Relaxed crystal structures

NaBiCu2F8 (I422), relaxed in r2SCAN:
{"group": "I422", "cell": {"a": 5.431, "c": 10.414}, "sites": [["Na", "2a", 0, 0, 0], ["Bi", "2b", 0, 0, 0.5], ["Cu", "4d", 0, 0.5, 0.25], ["F", "16k", 0.1738, 0.3185, 0.624]]}

BaCuF4 (Cmc21), relaxed in r2SCAN:
{"group": "Cmc2_1", "cell": {"a": 4.538, "b": 13.865, "c": 5.48}, "sites": [["Ba", "4a", 0.5, 0.3661, 0.455], ["Cu", "4a", 0, 0.4058, -0.022], ["F", "4a", 0, 0.3008, 0.195], ["F", "4a", 0, 0.3242, 0.704], ["F", "4a", 0, 0.4814, 0.2754], ["F", "4a", 0.5, 0.4285, -0.0264]]}

KCu2AuF8 (C2/m), relaxed in r2SCAN:
{"group": "I2/m", "cell": {"a": 4.384, "b": 13.52, "c": 5.532, "beta": 88.62}, "sites": [["Au", "2a", 0, 0, 0], ["K", "2b", 0, 0.5, 0], ["Cu", "4e", 0.25, 0.25, 0.25], ["F", "4g", 0, 0.3017, 0], ["F", "4h", 0.5, 0.1914, 0], ["F", "8j", 1.0246, 0.0968, 0.2558]]}

CuMgF4 (P21/c), relaxed in r2SCAN:
{"group": "P2_1/c", "cell": {"a": 6.325, "b": 4.607, "c": 5.682, "beta": 126.46}, "sites": [["Cu", "2a", 0, 0, 0], ["Mg", "2b", 0.5, 0, 0], ["F", "4e", 0.1623, 0.2948, 0.2802], ["F", "4e", 0.6522, 0.3046, 0.3151]]}

CsCu2AuF8 (C2/m), relaxed in r2SCAN:
{"group": "I2/m", "cell": {"a": 4.775, "b": 13.818, "c": 5.469, "beta": 87.78}, "sites": [["Au", "2a", 0, 0, 0], ["Cs", "2b", 0, 0.5, 0], ["Cu", "4e", 0.25, 0.25, 0.25], ["F", "4g", 0, 0.2882, 0], ["F", "4h", 0.5, 0.1988, 0], ["F", "8j", 0.0344, 0.0992, 0.2472]]}

Cu3HgF8 (C2/m), relaxed in r2SCAN:
{"group": "C2/m", "cell": {"a": 9.304, "b": 6.731, "c": 4.861, "beta": 95.26}, "sites": [["Cu", "2a", 0, 0, 0], ["Cu", "4f", 0.25, 0.25, 0.5], ["Hg", "2b", 0, 0.5, 0], ["F", "4i", 0.2025, 0, 0.7006], ["F", "4i", 0.3642, 0, 0.3144], ["F", "8j", 0.0943, 0.1971, 0.2288]]}

Cs2CuHgF6 (I4/mmm), relaxed in r2SCAN:
{"group": "I4/mmm", "cell": {"a": 6.235, "c": 9.097}, "sites": [["Cu", "2a", 0, 0, 0], ["Hg", "2b", 0, 0, 0.5], ["Cs", "4d", 0, 0.5, 0.25], ["F", "8h", 0.2162, 0.2162, 0], ["F", "4e", 0, 0, 0.2718]]}

Cs2AgCuF5 (I4mm), relaxed in r2SCAN:
{"group": "I4mm", "cell": {"a": 6.067, "c": 9.218}, "sites": [["Cu", "2a", 0, 0, 0], ["Ag", "2a", 0, 0, 0.4786], ["Cs", "4b", 0, 0.5, 0.2355], ["F", "8c", 0.223, 0.223, 0.9825], ["F", "2a", 0, 0, 0.2296]]}

LiCu2AuF8 (P-1), relaxed in r2SCAN:
{"group": "P-1", "cell": {"a": 6.932, "b": 4.622, "c": 5.313, "alpha": 90.88, "beta": 120.13, "gamma": 92.12}, "sites": [["Cu", "1a", 0, 0, 0], ["Cu", "1g", 0, 0.5, 0.5], ["Au", "1d", 0.5, 0, 0], ["Li", "1h", 0.5, 0.5, 0.5], ["F", "2i", 0.1294, 0.2987, 0.3018], ["F", "2i", 0.0894, 0.2121, 0.7742], ["F", "2i", 0.622, 0.325, 0.2788], ["F", "2i", 0.6315, 0.1805, 0.789]]}
